Relaxed structures: Fm-3m NaCl(110) on Fdd2 Sr3As4(110)

6 cells of NaCl(110) on 2 of Sr3As4(110), with [001] along [1-10]; the film is strained by +4.8% and +1.6% in the plane and −1.8% along its normal. The learned potential PET-MAD placed the film on the substrate, for up to three pairs of terminations. DFT then relaxed up to 6 Å on each side of the interface, with the rest of the substrate held and the rest of the film rigid, and the same atoms of each slab alone.

The interface (64 As, 60 Cl, 60 Na and 48 Sr atoms), relaxed in r2SCAN+rVV10:
232
Lattice="0 11.6323 0 -11.9673 0 0 0 0 56" pbc="T T F"
As -11.874 8.869 7.131
As -5.891 8.869 7.131
Sr -10.629 6.184 7.985
Sr -4.645 6.184 7.985
Sr -6.062 0.095 8.107
Sr -0.079 0.095 8.107
As -6.018 3.261 8.694
As -0.035 3.261 8.694
As -7.526 5.221 8.817
As -1.542 5.221 8.817
As -10.266 9.26 8.918
As -4.282 9.26 8.918
Sr -7.408 8.394 9.826
Sr -1.425 8.394 9.826
Sr -8.975 2.768 9.999
Sr -2.991 2.768 9.999
As -7.66 0.033 10.678
As -1.677 0.033 10.678
As -11.935 1.852 10.828
As -5.951 1.852 10.828
As -10.412 7.593 10.84
As -4.428 7.593 10.84
Sr -6.142 4.958 11.725
Sr -0.159 4.958 11.725
Sr -10.628 10.704 11.797
Sr -4.644 10.704 11.797
As -6.093 7.98 12.637
As -0.109 7.98 12.637
As -9.085 4.154 12.777
As -3.101 4.154 12.777
Sr -7.63 1.411 13.63
Sr -1.646 1.411 13.63
Sr -9.126 7.187 13.68
Sr -3.142 7.187 13.68
As -10.581 0.531 14.601
As -4.597 0.531 14.601
As -7.465 4.54 14.61
As -1.482 4.54 14.61
As -8.961 10.291 14.556
As -2.978 10.291 14.556
Sr -10.464 3.69 15.566
Sr -4.48 3.69 15.566
Sr -11.96 9.506 15.566
Sr -5.976 9.506 15.566
As -7.465 2.841 16.522
As -1.482 2.841 16.522
As -10.581 6.849 16.532
As -4.597 6.849 16.532
As -8.961 8.722 16.576
As -2.978 8.722 16.576
Sr -9.126 0.194 17.453
Sr -3.142 0.194 17.453
Sr -7.63 5.969 17.502
Sr -1.646 5.969 17.502
As -9.085 3.227 18.355
As -3.101 3.227 18.355
As -6.093 11.033 18.496
As -0.109 11.033 18.496
Sr -10.622 8.29 19.349
Sr -4.638 8.29 19.349
Sr -6.134 2.433 19.398
Sr -0.15 2.433 19.398
As -11.953 5.538 20.275
As -5.969 5.538 20.275
As -7.589 7.41 20.319
As -1.605 7.41 20.319
As -10.457 11.419 20.329
As -4.474 11.419 20.329
Sr -8.968 4.753 21.285
Sr -2.984 4.753 21.285
Sr -7.472 10.569 21.285
Sr -1.488 10.569 21.285
As -7.589 2.096 22.25
As -1.605 2.096 22.25
As -10.457 9.72 22.24
As -4.474 9.72 22.24
As -11.953 3.969 22.294
As -5.969 3.969 22.294
Sr -10.622 1.216 23.22
Sr -4.638 1.216 23.22
Sr -6.134 7.073 23.171
Sr -0.15 7.073 23.171
As -9.061 6.35 24.1
As -6.093 10.106 24.073
As -0.109 10.106 24.073
As -3.144 6.274 24.162
Sr -1.692 3.548 25.021
Sr -7.636 3.547 25.077
Sr -3.168 9.293 25.142
Sr -9.142 9.345 25.165
As -10.617 2.651 26.018
As -7.476 6.624 26.009
As -1.495 6.703 25.984
As -2.973 0.737 26.093
As -8.954 0.814 26.061
As -4.607 2.589 26.183
Sr -10.461 5.932 26.812
Sr -6.009 11.543 26.885
Sr -4.449 5.796 27.012
Sr -0.017 11.614 26.962
As -1.215 4.981 27.78
As -4.687 8.962 27.928
As -7.477 4.99 27.991
As -10.57 9.128 28.115
As -3.15 10.856 28.197
As -8.979 10.999 28.192
Sr -2.883 2.369 28.874
Sr -9.434 2.513 28.876
Sr -7.707 8.068 28.87
Sr -1.801 8.075 29.047
As -9.315 5.502 29.521
As -2.768 5.271 29.553
Cl -0.129 1.413 29.781
Na -11.319 10.557 30.823
Na -0.08 5.34 31.052
Na -3.851 10.934 31.448
Cl -3.957 2.036 31.529
Cl -7.961 2.16 31.477
Cl -0.062 8.035 31.514
Na -7.823 11.097 31.551
Na -7.814 4.985 31.74
Cl -3.79 8.266 31.668
Cl -7.768 8.415 31.697
Na -3.895 5.573 31.925
Na -9.914 7.988 33.331
Cl -9.941 11.054 33.261
Na -5.882 2.233 33.436
Na -2.008 2.22 33.446
Cl -9.933 5.081 33.435
Cl -5.863 11.063 33.447
Cl -1.848 11.059 33.364
Na -9.813 2.248 33.507
Cl -1.83 5.062 33.505
Na -5.822 8.229 33.508
Na -1.854 8.184 33.507
Cl -5.898 5.158 33.551
Cl -11.87 2.235 35.309
Na -11.867 10.979 35.319
Cl -7.867 2.253 35.385
Cl -3.904 2.265 35.405
Na -3.853 5.147 35.45
Na -11.856 5.172 35.391
Na -7.917 5.197 35.426
Cl -11.83 8.089 35.382
Cl -7.896 8.081 35.374
Cl -3.867 8.069 35.419
Na -7.899 10.96 35.363
Na -3.844 11.007 35.363
Na -9.867 2.258 37.324
Na -5.877 2.258 37.324
Na -1.888 2.258 37.324
Cl -9.867 5.166 37.324
Cl -5.877 5.166 37.324
Cl -1.888 5.166 37.324
Na -9.867 8.074 37.324
Na -5.877 8.074 37.324
Na -1.888 8.074 37.324
Cl -9.867 10.982 37.324
Cl -5.877 10.982 37.324
Cl -1.888 10.982 37.324
Cl -11.861 2.258 39.252
Cl -7.872 2.258 39.252
Cl -3.883 2.258 39.252
Na -11.861 5.166 39.252
Na -7.872 5.166 39.252
Na -3.883 5.166 39.252
Cl -11.861 8.074 39.252
Cl -7.872 8.074 39.252
Cl -3.883 8.074 39.252
Na -11.861 10.982 39.252
Na -7.872 10.982 39.252
Na -3.883 10.982 39.252
Na -9.867 2.258 41.18
Na -5.877 2.258 41.18
Na -1.888 2.258 41.18
Cl -9.867 5.166 41.18
Cl -5.877 5.166 41.18
Cl -1.888 5.166 41.18
Na -9.867 8.074 41.18
Na -5.877 8.074 41.18
Na -1.888 8.074 41.18
Cl -9.867 10.982 41.18
Cl -5.877 10.982 41.18
Cl -1.888 10.982 41.18
Cl -11.861 2.258 43.108
Cl -7.872 2.258 43.108
Cl -3.883 2.258 43.108
Na -11.861 5.166 43.108
Na -7.872 5.166 43.108
Na -3.883 5.166 43.108
Cl -11.861 8.074 43.108
Cl -7.872 8.074 43.108
Cl -3.883 8.074 43.108
Na -11.861 10.982 43.108
Na -7.872 10.982 43.108
Na -3.883 10.982 43.108
Na -9.869 2.258 45.005
Na -5.88 2.258 45.005
Na -1.891 2.258 45.005
Cl -9.867 5.166 45.049
Cl -5.878 5.166 45.049
Cl -1.888 5.166 45.049
Na -9.869 8.074 45.005
Na -5.88 8.074 45.005
Na -1.891 8.074 45.005
Cl -9.867 10.982 45.049
Cl -5.878 10.982 45.049
Cl -1.888 10.982 45.049
Cl -11.861 2.257 46.958
Cl -7.872 2.257 46.958
Cl -3.883 2.257 46.958
Na -11.856 5.17 47.041
Na -7.867 5.17 47.041
Na -3.877 5.17 47.041
Cl -11.861 8.073 46.958
Cl -7.872 8.073 46.958
Cl -3.883 8.073 46.958
Na -11.856 10.986 47.041
Na -7.867 10.986 47.041
Na -3.877 10.986 47.041
Na -9.869 2.264 48.718
Na -5.88 2.264 48.718
Na -1.891 2.264 48.718
Na -9.869 8.08 48.718
Na -5.88 8.08 48.718
Na -1.891 8.08 48.718
Cl -9.862 5.165 48.898
Cl -5.873 5.165 48.898
Cl -1.884 5.165 48.898
Cl -9.862 10.981 48.898
Cl -5.873 10.981 48.898
Cl -1.884 10.981 48.898

The strained slab of Fm-3m NaCl(110) alone (60 Cl and 60 Na atoms), relaxed in r2SCAN+rVV10:
120
Lattice="0 11.6323 0 -11.9673 0 0 0 0 30.72" pbc="T T F"
Cl -11.858 2.249 6.677
Cl -7.869 2.256 6.676
Cl -3.881 2.252 6.675
Cl -11.859 8.071 6.678
Cl -7.869 8.065 6.676
Cl -3.879 8.065 6.677
Na -11.86 5.155 6.855
Na -7.871 5.163 6.854
Na -3.884 5.161 6.858
Na -11.86 10.979 6.858
Na -7.871 10.975 6.855
Na -3.884 10.97 6.855
Na -1.886 2.246 8.528
Na -9.859 2.259 8.532
Na -5.875 2.254 8.527
Na -9.864 8.069 8.529
Na -5.874 8.069 8.53
Na -1.883 8.066 8.532
Cl -9.865 5.162 8.619
Cl -5.876 5.16 8.622
Cl -1.886 5.16 8.619
Cl -9.863 10.977 8.62
Cl -5.877 10.977 8.619
Cl -1.888 10.978 8.62
Cl -11.857 2.255 10.532
Cl -7.868 2.253 10.533
Cl -3.879 2.251 10.533
Cl -11.857 8.068 10.534
Cl -7.869 8.069 10.532
Cl -3.878 8.07 10.533
Na -11.86 5.161 10.574
Na -7.87 5.166 10.574
Na -3.879 5.167 10.573
Na -11.858 10.979 10.571
Na -7.869 10.982 10.575
Na -3.88 10.986 10.575
Na -9.863 2.254 12.471
Na -5.873 2.254 12.471
Na -1.884 2.254 12.471
Cl -9.863 5.162 12.471
Cl -5.873 5.162 12.471
Cl -1.884 5.162 12.471
Na -9.863 8.07 12.471
Na -5.873 8.07 12.471
Na -1.884 8.07 12.471
Cl -9.863 10.978 12.471
Cl -5.873 10.978 12.471
Cl -1.884 10.978 12.471
Cl -11.857 2.254 14.399
Cl -7.868 2.254 14.399
Cl -3.879 2.254 14.399
Na -11.857 5.162 14.399
Na -7.868 5.162 14.399
Na -3.879 5.162 14.399
Cl -11.857 8.07 14.399
Cl -7.868 8.07 14.399
Cl -3.879 8.07 14.399
Na -11.857 10.978 14.399
Na -7.868 10.978 14.399
Na -3.879 10.978 14.399
Na -9.863 2.254 16.326
Na -5.873 2.254 16.326
Na -1.884 2.254 16.326
Cl -9.863 5.162 16.326
Cl -5.873 5.162 16.326
Cl -1.884 5.162 16.326
Na -9.863 8.07 16.326
Na -5.873 8.07 16.326
Na -1.884 8.07 16.326
Cl -9.863 10.978 16.326
Cl -5.873 10.978 16.326
Cl -1.884 10.978 16.326
Cl -11.857 2.254 18.254
Cl -7.868 2.254 18.254
Cl -3.879 2.254 18.254
Na -11.857 5.162 18.254
Na -7.868 5.162 18.254
Na -3.879 5.162 18.254
Cl -11.857 8.07 18.254
Cl -7.868 8.07 18.254
Cl -3.879 8.07 18.254
Na -11.857 10.978 18.254
Na -7.868 10.978 18.254
Na -3.879 10.978 18.254
Na -9.865 2.254 20.152
Na -5.876 2.254 20.152
Na -1.887 2.254 20.152
Cl -9.863 5.162 20.196
Cl -5.874 5.162 20.196
Cl -1.885 5.162 20.196
Na -9.865 8.071 20.152
Na -5.876 8.071 20.152
Na -1.887 8.071 20.152
Cl -9.863 10.978 20.196
Cl -5.874 10.978 20.196
Cl -1.885 10.978 20.196
Cl -11.857 2.254 22.105
Cl -7.868 2.254 22.105
Cl -3.879 2.254 22.105
Cl -11.857 8.07 22.105
Cl -7.868 8.07 22.105
Cl -3.879 8.07 22.105
Na -11.852 5.167 22.188
Na -7.863 5.167 22.188
Na -3.874 5.167 22.188
Na -11.852 10.983 22.188
Na -7.863 10.983 22.188
Na -3.874 10.983 22.188
Na -9.865 2.26 23.864
Na -5.876 2.26 23.864
Na -1.887 2.26 23.864
Na -9.865 8.077 23.864
Na -5.876 8.077 23.864
Na -1.887 8.077 23.864
Cl -9.858 5.161 24.045
Cl -5.869 5.161 24.045
Cl -1.88 5.161 24.045
Cl -9.858 10.977 24.045
Cl -5.869 10.977 24.045
Cl -1.88 10.977 24.045
